Relaxed surfaces of OZn4Cd12Te15 (R3m)

Miller indices refer to the conventional cell with roughly a = 17.8 Å, c = 10.9 Å. A slab's termination, or an adsorbate's site, needn't be the most stable one. Unless it was free, the lattice is the bulk crystal's, which may come from another functional.

A (10-11) slab (24 Cd, 2 O, 30 Te and 8 Zn atoms), relaxed in r2SCAN with the first 32 atoms held:
64
Lattice="10.9973 0 0 -3.6826 10.3624 0 0 0 30.5818" pbc="T T F"
Te 6.441 9.125 11.504
Cd 3.586 1.264 11.721
Cd -0.01 3.802 11.721
Te 2.794 3.958 11.798
Cd 7.27 6.464 11.805
Cd 3.656 9.015 11.805
Te 6.437 1.339 11.851
Te -0.894 6.513 11.851
Cd 7.304 10.348 13.914
Zn 7.352 2.591 14.03
Te 6.323 5.027 14.046
Te 2.62 7.641 14.046
Zn -0.021 7.795 14.03
Te 10.037 2.624 14.087
Te -0.889 10.336 14.087
Cd 3.494 4.95 14.438
Te 6.323 1.378 16.143
Te -0.819 6.419 16.143
Cd 3.494 1.756 16.274
Cd 0.484 3.881 16.274
Cd 7.355 6.421 16.257
Cd 3.588 9.081 16.257
Te 6.421 9.096 16.322
O 2.775 3.931 16.363
Zn 3.435 4.866 17.99
Te 2.62 0.062 18.402
Te -0.819 2.489 18.402
Te 6.125 5.104 18.404
Te 2.759 7.481 18.404
Cd 7.355 2.586 18.461
Cd -0.026 7.796 18.461
Zn 7.294 10.333 18.527
Te 6.669 1.285 6.908
Te -1.022 6.714 6.908
Te 2.932 4.153 7.164
Cd 4.025 1.649 7.684
Cd 0.206 4.344 7.684
Cd 7.442 7.234 7.916
O 6.428 9.107 7.941
Cd 4.324 9.435 7.916
Zn 7.255 10.278 9.189
Te 10.108 2.445 9.39
Cd 7.274 2.529 9.374
Cd -0.053 7.701 9.374
Te -1.081 10.343 9.39
Zn 3.637 5.152 9.512
Te 6.29 5.19 9.466
Te 2.784 7.665 9.466
Te 2.695 3.818 20.37
Te 6.378 9.035 20.636
Cd 3.585 1.171 20.85
Te 6.433 1.211 20.752
Cd -0.097 3.771 20.85
Cd 7.138 6.308 20.819
Te -1.013 6.467 20.752
Cd 3.553 8.838 20.819
Cd 3.833 5.43 22.316
Zn 7.542 2.848 22.428
Zn 0.158 8.06 22.428
Cd 0.231 0.328 22.533
Te 6.424 5.043 23.228
Te 2.601 7.742 23.228
Te 9.983 2.685 23.277
Te -0.813 10.306 23.277

A (11-20) slab (24 Cd, 2 O, 30 Te and 8 Zn atoms), relaxed in r2SCAN:
64
Lattice="10.9466 0 0 -3.6489 10.3743 0 0 0 32.3993" pbc="T T F"
Te 8.254 7.393 6.909
Te 7.918 0.162 7.36
Cd 6.755 9.633 7.419
Zn -0.869 8.322 8.241
Te 8.1 3.674 9.164
Te 4.375 6.538 9.431
Te 0.636 1.118 9.482
Cd 7.158 6.275 9.488
Te 1.08 9.194 9.465
Cd 4.362 9.312 9.82
Cd -0.284 3.731 10.019
Cd 3.267 1.074 10.219
Cd 7.679 2.176 11.516
Zn 3.86 5.323 11.635
Te 8.078 7.975 11.607
Zn 10.501 0.039 11.738
Te 4.78 2.767 11.739
O 8.522 0.057 11.757
Te 1.126 5.282 11.781
Cd -0.044 7.892 11.767
Cd 3.98 9.367 13.528
Te 0.907 1.253 13.757
Te 4.605 6.592 13.83
Te 8.235 3.737 13.916
Cd 7.412 6.435 13.864
Cd 3.754 1.373 13.98
Te 1.109 9.112 14.02
Cd 0.085 3.929 14.066
Te 8.269 0.145 16.062
Te -2.51 7.833 16.119
Cd 0.13 0.107 16.203
Zn 7.46 2.659 16.204
Cd 3.779 5.294 16.196
Zn 0.162 7.847 16.195
Te 4.788 2.645 16.28
Te 0.971 5.332 16.337
Cd 3.734 9.116 18.333
Te 8.407 3.925 18.38
Cd 7.403 6.56 18.419
Cd 3.763 1.247 18.535
Te 0.937 8.924 18.484
Te 0.956 1.404 18.569
Te 4.556 6.44 18.643
Cd 0.331 4.18 18.872
Te 8.424 0.095 20.618
Cd 7.254 2.705 20.633
O 1.225 5.245 20.642
Zn 3.203 5.226 20.661
Te -2.518 7.954 20.66
Zn 0.211 0.135 20.765
Te 4.429 2.788 20.792
Cd 0.382 7.363 20.884
Cd 6.916 6.261 22.18
Cd 3.365 8.918 22.381
Cd 0.713 4.124 22.579
Cd 3.509 1.088 22.911
Te 8.377 4.007 22.934
Te 4.285 6.305 22.917
Te 0.726 1.351 22.968
Te 0.802 8.861 23.236
Zn 6.429 3.135 24.158
Cd 3.106 4.445 24.98
Te 0.62 5.349 25.039
Te 4.605 2.206 25.49

A (10-11) slab (24 Cd, 2 O, 30 Te and 8 Zn atoms), relaxed in r2SCAN with the first 31 atoms held:
64
Lattice="10.9973 0 0 -3.6826 10.3624 0 0 0 30.3559" pbc="T T F"
Te 6.374 1.449 11.829
Te -0.769 6.491 11.829
Cd 7.406 6.493 11.942
Cd 3.638 9.152 11.942
Cd 3.545 1.827 11.96
Cd 0.535 3.952 11.96
O 2.826 4.003 12.048
Te 6.471 9.167 12.008
Zn 3.486 4.938 13.676
Te 2.67 0.133 14.088
Te -0.769 2.561 14.088
Cd 7.406 2.658 14.147
Te 6.176 5.176 14.09
Te 2.809 7.553 14.09
Cd 0.024 7.868 14.147
Zn 0.03 0.042 14.213
Te 2.809 3.98 16.143
Cd 3.638 1.319 16.444
Cd 0.024 3.87 16.444
Cd 7.269 6.481 16.36
Cd 3.672 9.019 16.36
Te 6.476 9.175 16.437
Te 6.471 1.368 16.49
Te -0.878 6.556 16.49
Cd 3.672 5.202 18.554
Te 9.985 2.496 18.685
Zn 7.345 2.65 18.669
Te 6.476 5.191 18.726
Zn 0.037 7.808 18.669
Te 2.722 7.841 18.726
Te -0.992 10.244 18.685
Te 6.494 9.199 7.063
Te 6.726 1.575 7.324
Te -0.768 6.865 7.324
Te 2.9 4.108 7.43
Cd 4.06 1.675 7.987
Cd 0.219 4.387 7.987
Cd 7.545 6.834 7.98
Cd 3.913 9.398 7.98
Cd 7.302 10.345 9.496
Zn 7.399 2.613 9.654
Te 6.37 5.065 9.748
Te 2.639 7.698 9.748
Zn -0.016 7.847 9.654
Te 2.804 0.025 9.803
Te -0.915 2.65 9.803
Cd 3.503 4.962 10.07
Cd 7.176 10.166 18.962
Te 6.459 1.292 20.779
Te -0.946 6.518 20.779
O 6.443 9.128 20.836
Te 2.775 3.931 20.945
Cd 7.209 6.963 20.959
Cd 4.147 9.124 20.959
Cd 3.605 1.198 21.054
Cd -0.079 3.798 21.054
Zn 7.273 10.304 22.129
Cd 7.593 3.138 22.535
Zn 3.977 5.634 22.491
Cd 0.414 8.205 22.535
Te 10.117 2.191 23.226
Te -1.323 10.266 23.226
Te 6.434 5.54 23.293
Te 3.066 7.918 23.293

A (41-50) slab (48 Cd, 4 O, 60 Te and 16 Zn atoms), relaxed in r2SCAN with the first 48 atoms held:
128
Lattice="10.9466 0 0 -3.6489 27.4478 0 0 0 27.8774" pbc="T T F"
Te 0.75 0.45 11.529
Cd 3.582 0.48 11.689
Te 4.512 14.077 11.671
Cd 7.318 14.229 11.682
Cd 3.669 21.136 11.734
Cd -0.066 7.401 11.757
Te 8.048 7.555 11.81
Te 0.863 21.125 11.885
Te 8.161 2.791 12.559
Cd 0.02 2.916 12.644
O 4.715 9.803 12.589
Zn 6.704 9.803 12.589
Cd 3.669 16.607 12.605
Te -2.628 23.522 12.593
Zn 0.047 23.544 12.574
Te 0.863 16.673 12.742
Te 4.512 5.493 13.323
Cd 3.859 11.813 13.285
Cd 7.318 5.357 13.389
Te 8.297 19.104 13.379
Te 4.512 26.105 13.354
Te 1 12.31 13.457
Cd 7.318 26.02 13.479
Cd 0.21 19.204 13.896
Cd 3.859 8.195 13.982
Te 4.67 0.979 14.28
Zn 7.344 0.985 14.309
Te 1 7.797 14.326
Zn 0.047 14.683 14.279
Te 8.319 14.71 14.289
Cd 7.231 21.527 14.321
Te 4.399 21.404 14.427
Te 8.048 10.252 14.925
Cd 3.669 3.49 15.13
Cd -0.066 10.283 15.085
Te 0.863 23.88 15.067
Cd 3.669 24.031 15.078
Cd 7.231 17.204 15.153
Te 4.399 17.358 15.206
Te 0.863 3.48 15.281
Zn 0.047 5.899 15.97
Te 8.319 5.877 15.989
Te 4.512 12.594 15.954
Cd 7.318 12.719 16.039
O 1.066 19.606 15.985
Zn 3.056 19.606 15.985
Cd 0.02 26.41 16.001
Te -2.785 26.476 16.137
Te 0.371 1.601 7.242
Te 8.155 8.615 7.195
Te 4.289 15.317 7.219
Te 0.632 22.564 7.246
Te 7.979 4.248 8.012
Te 0.877 18.188 7.992
Te -3.185 25.115 8.071
Te 4.284 11.197 8.324
Cd 6.563 15.817 8.415
Zn 2.673 22.866 8.545
Cd 2.585 1.913 8.637
Zn -0.803 8.994 8.561
Cd 6.943 10.684 8.607
Cd 3.445 17.583 8.639
Cd -0.355 3.891 8.673
Cd -0.568 24.66 8.684
Te 0.899 13.672 8.925
Te 8.051 20.407 8.943
Te 4.371 6.864 9.148
Cd 7.163 6.646 9.24
Zn 3.523 13.562 9.21
Cd -0.11 20.487 9.249
Zn 6.703 27.313 9.155
O 8.498 0.073 9.544
Cd 7.764 2.076 9.773
Cd 0.388 16.212 9.922
Cd 7.568 22.97 9.875
Te 4.606 23.206 10.036
Te 4.717 2.556 10.096
Te 1.061 9.379 10.111
Te 8.416 16.371 10.209
Cd 4.174 9.332 10.437
Cd 3.877 25.957 10.605
Zn 3.76 5.01 10.837
Te 1.023 4.906 10.854
Cd -0.024 11.933 10.875
Te 4.752 18.621 10.879
Zn 7.452 18.812 10.876
Te 0.982 25.44 10.87
Te 8.057 11.59 11
Te 8.208 1.619 16.735
Te 4.55 8.613 16.697
Te 0.894 15.424 16.668
Cd 0.205 21.607 16.776
Cd 3.719 15.148 16.877
Te -2.682 22.199 16.87
Cd 7.381 8.37 16.962
Cd 0.06 1.461 17.15
Cd 0.373 18.161 17.606
Te 0.977 10.836 17.673
Te 8.301 17.685 17.73
Te 4.657 24.625 17.677
Te 4.651 3.907 17.811
Cd 3.402 6.379 17.793
Cd 6.849 20.042 17.812
Zn 3.726 10.911 17.887
Zn 7.405 24.63 17.948
Cd -0.236 13.301 17.98
Cd 3.282 27.03 18.032
Cd 7.578 4.114 18.121
Te 4.178 20.009 18.41
Te 0.773 6.241 18.533
Zn 3.046 2.023 18.622
Zn 6.96 15.722 18.717
O 1.229 2.212 18.809
Te 8.08 13.329 18.755
Cd 3.189 22.615 18.799
Te 0.633 27.123 18.767
Cd -0.399 8.766 18.864
Te 0.623 22.219 19.532
Te 4.604 15.352 19.572
Cd -0.106 3.582 19.668
Te 7.982 8.559 19.712
Cd -0.669 24.652 19.663
Cd 6.672 10.986 19.773
Cd 3.141 17.652 19.768
Te 0.589 18.186 20.316
Te 4.077 11.224 20.361
Te -3.187 25.205 20.375
Te 8.421 3.895 20.692

A (32-51) slab (48 Cd, 4 O, 60 Te and 16 Zn atoms), relaxed in r2SCAN with the first 50 atoms held:
128
Lattice="10.9973 0 0 3.5814 27.3349 0 0 0 27.8649" pbc="T T F"
Cd 10.971 11.746 11.433
Zn 7.352 4.911 11.496
Te 10.037 4.973 11.517
Zn 3.611 18.596 11.481
Te 10.128 25.28 11.471
Cd 7.304 25.392 11.452
Te 2.759 11.471 11.597
Te 6.252 18.49 11.593
Te 10.124 0.364 12.095
Cd 11.481 7.355 12.346
Te 6.426 14.234 12.307
Cd 7.22 21.025 12.32
Cd 7.339 0.478 12.394
O 2.775 7.451 12.38
Cd 3.622 14.066 12.351
Te 10.053 21.08 12.36
Zn 3.435 9.224 12.997
Cd 10.987 2.866 13.115
Te 13.566 23.446 13.061
Te 6.125 9.675 13.154
Zn 10.926 23.459 13.215
Te 2.794 2.971 13.253
Te 9.955 16.515 13.306
Cd 3.494 5.75 13.738
Cd 7.126 16.714 13.652
Te 6.323 5.378 13.887
Cd 7.218 12.148 14.014
Te 2.813 18.94 13.978
Te 10.069 12.29 14.064
Cd 10.987 19.016 14.063
Cd 3.537 25.885 14.065
Te 6.37 25.952 14.068
Cd 7.355 7.809 14.846
Cd 3.606 21.499 14.827
Zn 3.662 1.013 14.875
Te 10.178 7.698 14.865
Te 2.672 14.726 14.911
Zn 10.984 14.664 14.89
Te 6.302 0.908 14.987
Te 6.391 21.224 14.991
Te 2.759 10.116 15.489
Cd 7.27 3.443 15.715
Cd 4.116 17.108 15.74
Cd 7.254 23.819 15.745
Te 10.058 23.986 15.701
Te 10.103 3.498 15.754
Cd 10.971 10.23 15.788
O 6.407 17.204 15.774
Zn 7.067 18.977 16.391
Te 2.62 5.864 16.455
Te 10.386 26.682 6.865
Te 10.381 6.26 6.953
Te 6.831 20.074 6.978
Te 10.362 1.608 7.842
Te 6.689 15.396 7.842
Te 10.232 22.498 7.776
Te 2.827 8.598 7.935
Cd 8.088 6.552 8.189
Cd 4.55 20.33 8.239
Cd 8.121 26.803 8.193
Zn 11.362 8.161 8.443
Zn 7.809 22.028 8.421
Cd 7.716 1.449 8.452
Te 10.199 17.957 8.61
Te 6.614 11.321 8.708
Te 2.827 4.489 8.867
Cd 7.448 17.93 8.944
Cd 11.402 24.82 8.903
Cd 11.059 4.117 8.976
Cd 4.419 15.699 9.086
Cd 4.003 10.712 9.246
O 13.526 25.118 9.308
Te 10.037 13.507 9.502
Zn 14.089 26.902 9.503
Cd 10.705 20.454 9.643
Zn 7.435 13.622 9.788
Te 6.036 27.264 9.761
Te 6.212 6.794 10.03
Te 13.612 20.618 10.008
Cd 3.199 6.908 10.206
Te 6.307 22.948 10.379
Cd 3.419 23.488 10.359
Te 10.191 9.136 10.548
Cd 10.49 16.011 10.549
Cd 3.526 2.474 10.595
Te 6.428 2.536 10.646
Cd 7.318 9.405 10.612
Te 2.496 16.245 10.811
Zn 10.952 5.843 16.646
Cd 3.581 12.596 16.611
Te 6.419 12.786 16.629
Te 9.803 19.545 16.552
Cd 11.064 26.382 16.72
Te 13.817 26.369 16.73
Te 9.891 15.145 17.253
Te 2.753 1.293 17.399
Cd 6.995 15.692 17.379
Te 13.744 22.199 17.437
Te 6.403 8.337 17.474
Cd 11.316 17.483 17.541
Cd 3.946 3.769 17.574
Zn 7.519 10.683 17.629
Cd 10.897 22.007 17.619
Cd 3.453 8.381 17.664
Cd 10.771 1.63 17.834
Te 2.924 17.463 18.352
Te 6.336 24.466 18.378
Te 6.49 3.636 18.495
Te 9.96 10.663 18.454
Cd 11.274 13.136 18.546
Cd 4.049 20.053 18.511
Cd 8.073 26.677 18.452
Cd 7.754 6.156 18.564
Zn 3.573 24.586 18.582
O 10.21 26.815 18.821
Te 6.663 19.513 19
Te 10.382 5.938 19.206
Cd 7.587 22.101 19.166
Zn 7.64 1.008 19.32
Te 2.86 12.951 19.341
Zn 4.063 15.208 19.335
Cd 11.498 8.425 19.517
Cd 11.273 25.073 19.945
Te 6.415 15.639 20.025
Te 10.077 22.558 20.224
Te 9.682 1.953 20.314
Te 3.003 8.924 20.282
Te 13.782 24.96 20.931
